Relaxed structures from a DFT study of Ta on Al's site at the antiphase boundary on (110) in RuAl (Pm-3m)

They can include metastable forms and reference structures, such as a clean host or a free molecule. Learned potentials proposed many of the starting structures, and made any amorphous part.

A guest at one site (Al65Ru66Ta), relaxed in r2SCAN:
132
Lattice="0 8.4377 0 -8.9495 0 0 -1.4916 0.5593 23.3739" pbc="T T T"
Ru -8.939 1.819 0.94
Ru -5.959 1.819 0.941
Ru -2.974 1.819 0.941
Al -7.449 3.93 0.941
Al -4.469 3.928 0.942
Al -1.482 3.929 0.942
Ru -8.94 6.036 0.943
Ru -5.957 6.037 0.943
Ru -2.975 6.036 0.943
Al -7.45 8.147 0.937
Al -4.47 8.148 0.932
Al -1.479 8.147 0.932
Al -4.467 1.83 3.049
Al -1.479 1.83 3.049
Ru -8.938 3.939 3.046
Ru -5.956 3.939 3.047
Ru -2.973 3.938 3.045
Ru -8.94 8.157 3.037
Ru -5.955 8.157 3.038
Ru -2.974 8.156 3.026
Al -7.448 1.829 3.055
Al -7.448 6.048 3.057
Al -4.467 6.047 3.055
Al -1.479 6.047 3.055
Ru -2.972 1.841 5.144
Al -7.449 8.163 5.138
Al -4.445 8.161 5.13
Al -1.501 8.16 5.129
Ru -8.943 1.83 5.157
Ru -5.952 1.83 5.157
Al -7.448 3.944 5.162
Al -4.471 3.944 5.159
Al -1.475 3.945 5.158
Ru -2.973 6.049 5.154
Ru -8.939 6.061 5.165
Ru -5.956 6.06 5.165
Al -4.446 1.835 7.235
Al -1.501 1.835 7.236
Al -7.45 1.854 7.223
Al -4.46 6.046 7.249
Al -1.488 6.045 7.248
Ru -8.947 3.936 7.296
Ru -5.951 3.936 7.295
Ru -2.973 3.943 7.271
Al -7.45 6.031 7.25
Ru -8.948 8.165 7.267
Ru -5.951 8.166 7.267
Ru -2.974 8.153 7.273
Al -7.447 3.976 9.323
Al -4.425 3.983 9.319
Al -1.521 3.981 9.319
Ta -7.447 8.213 9.347
Al -4.447 8.19 9.326
Al -1.498 8.192 9.327
Ru -2.973 1.846 9.47
Ru -8.965 1.871 9.452
Ru -5.927 1.87 9.452
Ru -8.952 6.057 9.482
Ru -5.944 6.057 9.482
Ru -2.971 6.08 9.478
Ru -7.454 2.317 11.56
Ru -4.471 2.348 11.568
Ru -1.49 2.347 11.569
Ru -7.454 6.572 11.623
Ru -4.468 6.556 11.585
Ru -1.492 6.556 11.585
Al -8.936 4.437 11.732
Al -5.974 4.437 11.731
Al -2.979 4.445 11.741
Al -2.98 8.664 11.745
Al -8.961 8.661 11.768
Al -5.947 8.662 11.769
Al -8.942 2.354 13.792
Al -5.963 2.353 13.792
Al -2.978 2.361 13.795
Ru -7.452 4.455 13.779
Ru -4.473 4.464 13.769
Ru -1.484 4.464 13.77
Al -8.952 6.574 13.814
Al -5.954 6.575 13.814
Al -2.977 6.573 13.805
Ru -7.453 8.682 13.794
Ru -4.465 8.685 13.783
Ru -1.49 8.686 13.783
Ru -7.453 2.357 15.894
Ru -4.472 2.354 15.89
Ru -1.486 2.354 15.89
Al -8.951 4.465 15.892
Al -5.956 4.466 15.892
Al -2.978 4.463 15.886
Ru -7.454 6.566 15.899
Ru -4.468 6.573 15.899
Ru -1.49 6.573 15.899
Al -8.944 8.683 15.898
Al -5.963 8.683 15.897
Al -2.978 8.686 15.9
Al -8.946 2.362 17.993
Al -5.961 2.362 17.994
Al -2.979 2.361 17.992
Ru -7.454 4.472 18.003
Ru -4.469 4.472 18.003
Ru -1.49 4.472 18.003
Al -8.946 6.581 17.998
Al -5.962 6.581 17.999
Al -2.979 6.582 18.001
Ru -7.454 8.692 18.004
Ru -4.472 8.691 18.005
Ru -1.487 8.692 18.005
Ru -7.453 2.371 20.103
Ru -4.47 2.371 20.104
Ru -1.487 2.371 20.103
Al -8.945 4.479 20.106
Al -5.96 4.479 20.107
Al -2.978 4.479 20.108
Ru -7.454 6.588 20.106
Ru -4.471 6.589 20.107
Ru -1.486 6.59 20.107
Al -8.944 8.698 20.107
Al -5.961 8.698 20.108
Al -2.978 8.698 20.108
Al -8.942 2.374 22.209
Al -5.96 2.374 22.21
Al -2.976 2.374 22.209
Ru -7.451 4.483 22.21
Ru -4.468 4.483 22.212
Ru -1.484 4.483 22.211
Al -8.942 6.593 22.212
Al -5.96 6.593 22.211
Al -2.976 6.593 22.212
Ru -7.452 8.702 22.208
Ru -4.468 8.702 22.209
Ru -1.483 8.702 22.208

A guest at one site (Al65Ru66Ta), relaxed in r2SCAN:
132
Lattice="0 8.4377 0 -8.9495 0 0 -1.4916 0.5593 23.3739" pbc="T T T"
Ru -8.941 1.814 0.931
Ru -5.955 1.814 0.931
Ru -2.974 1.814 0.917
Al -7.449 3.924 0.94
Al -4.467 3.927 0.937
Al -1.482 3.927 0.937
Ru -8.938 6.033 0.941
Ru -5.958 6.033 0.941
Ru -2.973 6.033 0.941
Al -7.449 8.145 0.94
Al -4.467 8.142 0.937
Al -1.482 8.142 0.937
Al -7.448 1.818 3.032
Al -4.442 1.817 3.019
Al -1.505 1.818 3.018
Ru -8.941 3.922 3.045
Ru -5.954 3.923 3.045
Ru -2.973 3.931 3.038
Ru -5.954 8.15 3.045
Ru -2.974 8.141 3.038
Ru -8.941 8.15 3.045
Al -7.448 6.036 3.056
Al -4.468 6.037 3.056
Al -1.478 6.037 3.056
Ru -8.964 1.819 5.127
Ru -5.934 1.819 5.126
Al -7.449 3.944 5.143
Al -7.448 8.127 5.144
Ru -2.973 1.82 5.16
Al -4.453 3.934 5.151
Al -1.495 3.934 5.151
Ru -8.944 6.039 5.167
Ru -5.952 6.039 5.166
Ru -2.973 6.039 5.156
Al -4.454 8.138 5.152
Al -1.494 8.138 5.152
Ta -7.449 1.816 7.219
Al -4.456 1.812 7.265
Al -1.493 1.812 7.266
Ru -8.959 3.95 7.282
Ru -2.976 3.913 7.287
Ru -5.94 3.951 7.282
Al -7.449 6.03 7.254
Al -4.43 6.032 7.257
Al -1.52 6.031 7.257
Ru -8.956 8.114 7.287
Ru -5.942 8.115 7.288
Ru -2.975 8.15 7.286
Al -7.448 3.958 9.338
Al -4.455 3.951 9.334
Al -1.49 3.951 9.335
Al -7.447 8.157 9.343
Al -4.452 8.169 9.334
Al -1.492 8.17 9.334
Ru -8.949 1.827 9.502
Ru -5.942 1.826 9.504
Ru -2.972 1.832 9.503
Ru -8.946 6.046 9.472
Ru -5.948 6.045 9.472
Ru -2.971 6.047 9.485
Ru -7.458 2.361 11.596
Ru -4.467 2.361 11.601
Ru -1.497 2.362 11.6
Ru -7.454 6.574 11.574
Ru -4.474 6.575 11.578
Ru -1.487 6.574 11.579
Al -8.947 4.454 11.74
Al -5.962 4.453 11.739
Al -2.98 4.458 11.745
Al -8.947 8.673 11.743
Al -5.963 8.673 11.743
Al -2.979 8.67 11.744
Al -8.944 2.38 13.808
Al -5.963 2.38 13.808
Al -2.976 2.381 13.808
Ru -7.451 4.489 13.775
Ru -4.47 4.489 13.776
Ru -1.486 4.49 13.777
Al -8.942 6.598 13.798
Al -5.962 6.599 13.797
Al -2.978 6.598 13.798
Ru -7.452 8.706 13.776
Ru -4.469 8.706 13.775
Ru -1.485 8.705 13.775
Ru -7.453 2.37 15.897
Ru -4.47 2.371 15.895
Ru -1.487 2.371 15.897
Al -8.944 4.483 15.889
Al -5.962 4.483 15.89
Al -2.978 4.483 15.89
Ru -7.453 6.59 15.893
Ru -4.471 6.59 15.892
Ru -1.487 6.59 15.893
Al -8.945 8.701 15.89
Al -5.961 8.702 15.89
Al -2.978 8.702 15.89
Al -8.945 2.374 17.995
Al -5.962 2.374 17.995
Al -2.979 2.374 17.995
Ru -7.455 4.485 18
Ru -4.471 4.484 18
Ru -1.487 4.485 18
Al -8.945 6.593 17.994
Al -5.961 6.593 17.995
Al -2.98 6.593 17.995
Ru -7.454 8.702 18
Ru -4.471 8.703 18
Ru -1.487 8.703 18.001
Ru -7.454 2.378 20.1
Ru -4.47 2.378 20.1
Ru -1.486 2.377 20.1
Al -8.944 4.486 20.104
Al -5.961 4.486 20.103
Al -2.977 4.486 20.103
Ru -7.454 6.597 20.103
Ru -4.471 6.597 20.105
Ru -1.487 6.597 20.103
Al -8.944 8.705 20.104
Al -5.961 8.705 20.104
Al -2.978 8.705 20.104
Al -8.943 2.375 22.204
Al -5.963 2.375 22.198
Al -2.972 2.375 22.198
Ru -7.451 4.485 22.206
Ru -4.468 4.485 22.207
Ru -1.484 4.485 22.206
Al -8.943 6.594 22.208
Al -5.96 6.594 22.211
Al -2.976 6.594 22.211
Ru -7.451 8.702 22.207
Ru -4.468 8.703 22.207
Ru -1.485 8.702 22.206

A guest at one site (Al65Ru66Ta), relaxed in r2SCAN:
132
Lattice="0 8.4377 0 -8.9495 0 0 -1.4916 0.5593 23.3739" pbc="T T T"
Ru -8.942 1.809 0.94
Ru -5.955 1.81 0.939
Ru -2.975 1.816 0.932
Al -7.45 3.923 0.941
Al -4.469 3.923 0.94
Al -1.48 3.923 0.939
Ru -8.942 6.034 0.94
Ru -5.956 6.034 0.94
Ru -2.974 6.027 0.932
Al -7.45 8.142 0.923
Al -4.448 8.141 0.909
Al -1.502 8.142 0.908
Al -7.449 1.828 3.044
Al -4.453 1.823 3.045
Al -1.495 1.823 3.045
Ru -2.974 3.925 3.04
Al -7.449 6.024 3.044
Al -4.454 6.029 3.045
Al -1.495 6.028 3.045
Ru -8.965 8.144 3.013
Ru -5.932 8.145 3.013
Ru -2.973 8.144 3.043
Ru -8.943 3.925 3.053
Ru -5.953 3.926 3.052
Ru -8.963 1.844 5.165
Ru -5.934 1.844 5.164
Ru -2.974 1.807 5.166
Al -7.449 3.925 5.162
Al -4.429 3.926 5.164
Al -1.52 3.925 5.164
Ru -8.963 6.011 5.165
Ru -5.935 6.011 5.164
Ru -2.974 6.049 5.166
Ta -7.449 8.145 5.15
Al -4.459 8.144 5.164
Al -1.489 8.144 5.164
Al -7.449 1.824 7.272
Al -4.456 1.816 7.273
Al -1.494 1.817 7.273
Ru -8.943 3.921 7.279
Ru -5.956 3.922 7.278
Ru -2.976 3.921 7.293
Al -7.449 6.018 7.271
Al -4.457 6.024 7.272
Al -1.493 6.023 7.272
Ru -8.959 8.14 7.317
Ru -5.941 8.14 7.317
Ru -2.975 8.139 7.294
Al -7.447 3.953 9.32
Al -4.473 3.954 9.322
Al -1.474 3.954 9.321
Al -7.448 8.173 9.345
Al -4.444 8.174 9.358
Al -1.502 8.174 9.359
Ru -8.939 1.827 9.483
Ru -5.954 1.825 9.484
Ru -2.971 1.838 9.489
Ru -2.973 6.042 9.487
Ru -8.939 6.054 9.483
Ru -5.955 6.056 9.483
Ru -7.454 2.359 11.58
Ru -4.472 2.36 11.582
Ru -1.487 2.359 11.581
Ru -7.454 6.576 11.581
Ru -4.472 6.579 11.584
Ru -1.488 6.579 11.583
Al -8.945 4.454 11.738
Al -5.963 4.454 11.738
Al -2.979 4.454 11.735
Al -8.945 8.675 11.743
Al -5.962 8.675 11.743
Al -2.978 8.676 11.751
Al -8.943 2.382 13.796
Al -5.961 2.382 13.796
Al -2.976 2.381 13.796
Ru -7.452 4.489 13.772
Ru -4.468 4.489 13.772
Ru -1.486 4.489 13.771
Al -8.944 6.599 13.797
Al -5.961 6.599 13.798
Al -2.977 6.6 13.798
Ru -7.451 8.708 13.774
Ru -4.469 8.709 13.777
Ru -1.484 8.709 13.777
Ru -7.453 2.373 15.889
Ru -4.47 2.372 15.89
Ru -1.486 2.373 15.889
Al -8.945 4.484 15.886
Al -5.96 4.484 15.887
Al -2.979 4.484 15.887
Ru -7.453 6.591 15.89
Ru -4.47 6.591 15.89
Ru -1.487 6.59 15.89
Al -8.944 8.703 15.888
Al -5.962 8.703 15.888
Al -2.977 8.703 15.888
Al -8.945 2.374 17.99
Al -5.962 2.375 17.99
Al -2.978 2.375 17.99
Ru -7.455 4.484 17.997
Ru -4.471 4.484 17.999
Ru -1.487 4.485 17.998
Al -8.945 6.594 17.991
Al -5.962 6.593 17.991
Al -2.978 6.593 17.991
Ru -7.454 8.703 17.995
Ru -4.47 8.703 17.995
Ru -1.486 8.704 17.996
Ru -7.454 2.378 20.099
Ru -4.47 2.378 20.099
Ru -1.486 2.378 20.099
Al -8.944 4.486 20.101
Al -5.962 4.486 20.103
Al -2.976 4.486 20.103
Ru -7.454 6.596 20.099
Ru -4.47 6.596 20.099
Ru -1.486 6.596 20.099
Al -8.944 8.705 20.098
Al -5.964 8.705 20.093
Al -2.974 8.705 20.093
Al -8.943 2.373 22.209
Al -5.961 2.376 22.204
Al -2.975 2.376 22.205
Ru -7.453 4.483 22.205
Ru -4.468 4.484 22.205
Ru -1.483 4.483 22.205
Al -8.943 6.594 22.209
Al -5.961 6.591 22.205
Al -2.975 6.591 22.205
Ru -7.45 8.702 22.198
Ru -4.468 8.702 22.186
Ru -1.485 8.702 22.197

A guest at one site (Al65Ru66Ta), relaxed in r2SCAN:
132
Lattice="0 8.4377 0 -8.9495 0 0 -1.4916 0.5593 23.3739" pbc="T T T"
Ru -8.964 1.841 0.946
Ru -5.932 1.841 0.945
Ru -2.974 1.803 0.946
Al -7.449 3.923 0.944
Al -4.43 3.923 0.945
Al -1.519 3.923 0.943
Ru -8.965 6.004 0.946
Ru -5.932 6.004 0.945
Ru -2.973 6.041 0.946
Ta -7.449 8.142 0.946
Al -4.46 8.142 0.944
Al -1.489 8.143 0.942
Al -7.447 1.824 3.069
Al -4.453 1.822 3.071
Al -1.493 1.823 3.071
Ru -8.94 3.924 3.051
Ru -5.954 3.924 3.05
Ru -2.973 3.924 3.062
Al -7.447 6.024 3.069
Al -4.453 6.026 3.072
Al -1.493 6.026 3.072
Ru -8.965 8.142 3.088
Ru -5.93 8.142 3.09
Ru -2.971 8.143 3.059
Ru -8.94 1.815 5.168
Ru -5.956 1.814 5.168
Ru -2.973 1.82 5.176
Al -7.448 3.925 5.17
Al -4.468 3.924 5.169
Al -1.479 3.924 5.168
Ru -8.941 6.039 5.169
Ru -5.956 6.039 5.169
Ru -2.973 6.033 5.177
Al -7.449 8.143 5.185
Al -4.447 8.143 5.2
Al -1.499 8.143 5.2
Al -7.449 1.807 7.261
Al -4.467 1.808 7.266
Al -1.481 1.808 7.266
Ru -8.941 3.918 7.289
Ru -5.957 3.918 7.29
Ru -2.975 3.918 7.288
Al -7.449 6.026 7.261
Al -4.467 6.025 7.265
Al -1.482 6.025 7.266
Ru -8.942 8.137 7.297
Ru -5.958 8.137 7.297
Ru -2.975 8.137 7.307
Al -7.447 3.952 9.323
Al -4.464 3.952 9.322
Al -1.481 3.952 9.322
Al -7.448 8.171 9.328
Al -4.468 8.171 9.334
Al -1.478 8.171 9.334
Ru -8.937 1.829 9.48
Ru -5.955 1.828 9.481
Ru -2.971 1.829 9.481
Ru -8.938 6.047 9.48
Ru -5.956 6.047 9.481
Ru -2.972 6.047 9.481
Ru -7.454 2.363 11.577
Ru -4.472 2.362 11.576
Ru -1.487 2.362 11.576
Ru -7.456 6.581 11.576
Ru -4.472 6.581 11.576
Ru -1.488 6.582 11.576
Al -8.946 4.458 11.731
Al -5.963 4.458 11.732
Al -2.979 4.457 11.732
Al -8.945 8.678 11.732
Al -5.963 8.677 11.731
Al -2.979 8.677 11.732
Al -8.944 2.383 13.791
Al -5.961 2.383 13.79
Al -2.977 2.383 13.79
Ru -7.453 4.491 13.767
Ru -4.469 4.491 13.767
Ru -1.486 4.491 13.767
Al -8.944 6.602 13.791
Al -5.961 6.602 13.79
Al -2.977 6.602 13.791
Ru -7.453 8.71 13.765
Ru -4.469 8.71 13.764
Ru -1.485 8.71 13.765
Ru -7.454 2.374 15.883
Ru -4.471 2.374 15.883
Ru -1.487 2.374 15.883
Al -8.945 4.485 15.881
Al -5.962 4.486 15.883
Al -2.978 4.486 15.882
Ru -7.454 6.592 15.883
Ru -4.471 6.592 15.883
Ru -1.487 6.592 15.883
Al -8.945 8.704 15.878
Al -5.965 8.704 15.873
Al -2.975 8.704 15.873
Al -8.945 2.374 17.988
Al -5.964 2.377 17.985
Al -2.977 2.377 17.985
Ru -7.456 4.486 17.993
Ru -4.471 4.485 17.992
Ru -1.486 4.485 17.992
Al -8.945 6.596 17.988
Al -5.964 6.593 17.984
Al -2.977 6.593 17.985
Ru -7.453 8.705 17.985
Ru -4.471 8.704 17.974
Ru -1.488 8.704 17.985
Ru -7.454 2.376 20.097
Ru -4.471 2.382 20.089
Ru -1.488 2.375 20.097
Al -8.945 4.487 20.102
Al -5.964 4.486 20.101
Al -2.974 4.487 20.101
Ru -7.453 6.599 20.096
Ru -4.471 6.593 20.089
Ru -1.488 6.6 20.097
Al -8.944 8.705 20.086
Al -5.944 8.706 20.071
Al -2.996 8.705 20.07
Al -8.943 2.384 22.2
Al -5.949 2.381 22.198
Al -2.988 2.381 22.198
Ru -7.449 4.484 22.212
Ru -4.468 4.484 22.2
Ru -1.487 4.484 22.212
Al -8.943 6.583 22.199
Al -5.948 6.586 22.198
Al -2.988 6.586 22.198
Ru -7.428 8.703 22.175
Ru -4.469 8.703 22.202
Ru -1.509 8.702 22.174

A guest at one site (Al65Ru66Ta), relaxed in r2SCAN:
132
Lattice="0 8.4377 0 -8.9495 0 0 -1.4916 0.5593 23.3739" pbc="T T T"
Ru -8.942 6.031 0.946
Ru -5.953 6.031 0.946
Ru -8.963 1.813 0.983
Ru -5.934 1.813 0.984
Ru -2.972 1.812 0.953
Al -7.449 3.934 0.957
Al -4.454 3.93 0.958
Al -1.495 3.93 0.958
Ru -2.974 6.032 0.957
Al -7.449 8.132 0.955
Al -4.455 8.136 0.957
Al -1.493 8.135 0.958
Al -7.449 1.815 3.078
Al -4.447 1.814 3.092
Al -1.498 1.815 3.091
Ru -8.94 3.921 3.058
Ru -5.955 3.92 3.058
Ru -2.972 3.927 3.066
Al -7.447 6.033 3.062
Al -4.467 6.033 3.062
Al -1.479 6.034 3.061
Ru -8.939 8.144 3.058
Ru -5.956 8.145 3.058
Ru -2.972 8.139 3.065
Ru -8.942 1.817 5.175
Ru -5.955 1.817 5.175
Ru -2.973 1.816 5.185
Al -7.448 3.922 5.169
Al -4.466 3.926 5.172
Al -1.481 3.926 5.173
Ru -8.937 6.036 5.168
Ru -5.958 6.036 5.169
Ru -2.973 6.035 5.168
Al -7.448 8.145 5.169
Al -4.466 8.141 5.172
Al -1.481 8.141 5.172
Al -7.449 1.807 7.264
Al -4.469 1.807 7.269
Al -1.48 1.807 7.269
Ru -8.941 3.918 7.288
Ru -5.958 3.918 7.287
Ru -2.974 3.918 7.288
Al -7.448 6.026 7.263
Al -4.466 6.026 7.261
Al -1.482 6.026 7.26
Ru -8.94 8.136 7.287
Ru -5.957 8.136 7.287
Ru -2.974 8.136 7.288
Al -7.447 3.952 9.322
Al -4.464 3.952 9.321
Al -1.481 3.952 9.322
Al -7.446 8.171 9.322
Al -4.463 8.17 9.322
Al -1.481 8.17 9.322
Ru -8.938 1.828 9.478
Ru -5.955 1.828 9.478
Ru -2.972 1.828 9.478
Ru -8.937 6.049 9.476
Ru -5.955 6.048 9.477
Ru -2.971 6.047 9.477
Ru -7.456 2.362 11.572
Ru -4.472 2.362 11.572
Ru -1.489 2.362 11.572
Ru -7.456 6.58 11.574
Ru -4.473 6.582 11.573
Ru -1.489 6.58 11.573
Al -8.947 4.457 11.728
Al -5.963 4.458 11.728
Al -2.981 4.459 11.728
Al -8.946 8.676 11.728
Al -5.963 8.676 11.728
Al -2.98 8.676 11.729
Al -8.944 2.384 13.786
Al -5.964 2.384 13.781
Al -2.975 2.384 13.781
Ru -7.453 4.492 13.762
Ru -4.47 4.492 13.762
Ru -1.486 4.492 13.762
Al -8.945 6.603 13.787
Al -5.962 6.602 13.79
Al -2.978 6.603 13.789
Ru -7.453 8.71 13.762
Ru -4.47 8.71 13.762
Ru -1.486 8.711 13.762
Ru -7.452 2.374 15.875
Ru -4.471 2.374 15.865
Ru -1.489 2.374 15.875
Al -8.945 4.484 15.881
Al -5.963 4.487 15.878
Al -2.978 4.487 15.878
Ru -7.456 6.593 15.882
Ru -4.471 6.593 15.882
Ru -1.486 6.593 15.881
Al -8.945 8.706 15.88
Al -5.963 8.703 15.877
Al -2.978 8.703 15.877
Al -8.945 2.376 17.972
Al -5.946 2.376 17.959
Al -2.997 2.376 17.958
Ru -7.455 4.484 17.992
Ru -4.472 4.489 17.985
Ru -1.488 4.483 17.992
Al -8.947 6.595 17.988
Al -5.965 6.595 17.988
Al -2.976 6.595 17.988
Ru -7.453 8.707 17.992
Ru -4.472 8.701 17.984
Ru -1.488 8.708 17.992
Ru -7.43 2.377 20.067
Ru -4.472 2.379 20.097
Ru -1.51 2.377 20.066
Al -8.945 4.497 20.094
Al -5.951 4.493 20.092
Al -2.989 4.493 20.093
Ru -7.451 6.597 20.104
Ru -4.47 6.596 20.093
Ru -1.491 6.597 20.104
Al -8.945 8.694 20.093
Al -5.949 8.698 20.092
Al -2.99 8.698 20.092
Ta -8.942 2.375 22.212
Al -5.955 2.375 22.213
Al -2.981 2.375 22.211
Ru -7.427 4.513 22.212
Ru -4.469 4.473 22.212
Ru -1.509 4.512 22.213
Al -8.942 6.594 22.212
Al -5.923 6.594 22.213
Al -3.012 6.593 22.211
Ru -7.427 8.675 22.21
Ru -4.467 8.715 22.212
Ru -1.509 8.675 22.212
